Relaxed point defects in AlBO3 (R-3c)

Each is one defect in a periodic cell, named by the atoms that it adds and removes. Nearby atoms may have rearranged, and its site needn't be the most stable one. Unless it was free, the lattice is the bulk crystal's, which may come from another functional.

One B vacancy (Al24B23O72, net moment 3 μB), relaxed in r2SCAN:
119
Lattice="8.9297 -2.5778 4.5839 8.9297 2.5778 -4.5839 11.1621 3.8667 13.7517" pbc="T T T"
Al 8.928 2.569 -4.562
Al 6.699 1.324 -2.329
O 8.101 1.191 -1.132
O 12.705 1.382 -1.146
O 10.328 2.577 -1.146
Al 4.473 0 0
Al 8.943 -0.002 0.009
Al 13.4 0.005 -0.003
O 2.932 0.089 1.146
O 11.858 0.1 1.149
O 16.32 0.106 1.137
O 5.327 1.284 1.142
B 6.707 1.278 1.145
O 9.804 1.316 1.088
B 11.182 1.295 1.133
O 14.257 1.295 1.15
B 15.637 1.301 1.146
O 11.862 2.49 1.145
O 7.394 0.084 1.169
Al 6.698 -1.29 2.299
Al 11.166 -1.292 2.298
Al 8.928 2.587 2.269
Al 13.404 2.578 2.291
O 8.247 -1.195 3.45
O 12.703 -1.195 3.438
B 4.459 0 3.437
O 5.838 0.001 3.437
B 8.928 0 3.437
O 10.307 0 3.437
B 13.392 0 3.438
O 14.761 0.001 3.437
O 3.775 1.196 3.437
O 8.247 1.196 3.424
O 12.703 1.196 3.438
O 17.03 1.388 3.422
O 10.474 2.672 3.423
O 14.951 2.677 3.443
O 12.542 3.864 3.438
B 15.634 3.877 3.442
Al 6.698 1.292 4.576
Al 11.165 1.292 4.577
Al 15.629 1.255 4.619
Al 20.075 1.302 4.604
B 11.181 -1.294 5.742
O 7.393 -0.083 5.706
O 11.858 -0.099 5.727
O 16.32 -0.105 5.737
O 5.155 1.388 5.73
O 9.622 1.381 5.721
O 14.082 1.381 5.737
O 18.534 1.393 5.721
B 8.93 2.575 5.723
O 12.018 2.573 5.728
B 13.395 2.576 5.731
B 17.845 2.584 5.725
O 20.946 2.582 5.733
O 14.08 3.769 5.73
O 18.545 3.774 5.723
O 9.803 -1.316 5.786
O 16.47 2.586 5.758
Al 8.943 0.002 6.865
Al 13.4 -0.004 6.879
Al 15.627 3.869 6.879
Al 20.089 3.87 6.877
O 10.477 0.088 8.02
O 14.939 0.097 8.022
O 8.078 1.319 8.014
B 11.167 1.284 8.023
O 12.542 1.287 8.023
B 15.628 1.291 8.024
O 17.004 1.289 8.022
B 20.093 1.287 8.014
O 10.476 2.474 8.02
O 14.937 2.483 8.028
O 19.406 2.479 8.013
O 23.863 2.485 8.023
O 12.708 3.966 8.023
O 17.17 3.965 8.02
O 21.636 3.964 8.024
B 17.861 5.155 8.02
O 19.238 5.157 8.019
Al 8.933 2.583 9.17
Al 13.396 2.58 9.169
Al 17.859 2.576 9.16
Al 22.319 2.577 9.169
B 13.395 0.002 10.315
O 16.483 0.001 10.307
O 14.083 1.195 10.315
O 18.55 1.187 10.308
O 11.853 2.677 10.316
O 16.314 2.676 10.314
O 20.776 2.67 10.318
O 25.244 2.676 10.314
O 14.25 3.869 10.316
B 15.627 3.868 10.312
O 18.703 3.857 10.283
B 20.077 3.86 10.317
O 23.177 3.865 10.31
B 24.556 3.868 10.312
O 16.314 5.064 10.307
O 20.766 5.051 10.321
Al 22.307 5.143 11.439
Al 15.627 1.289 11.457
Al 20.094 1.282 11.457
O 17.167 1.386 12.602
O 19.241 2.548 12.611
B 13.396 2.579 12.61
O 14.775 2.58 12.605
B 17.867 2.571 12.599
B 22.327 2.581 12.605
O 23.703 2.58 12.605
O 12.706 3.772 12.619
O 17.184 3.77 12.6
O 21.638 3.776 12.606
O 26.102 3.772 12.605
O 18.717 1.29 14.901
B 20.094 1.292 14.902
O 16.317 2.481 14.897
O 20.786 2.485 14.905
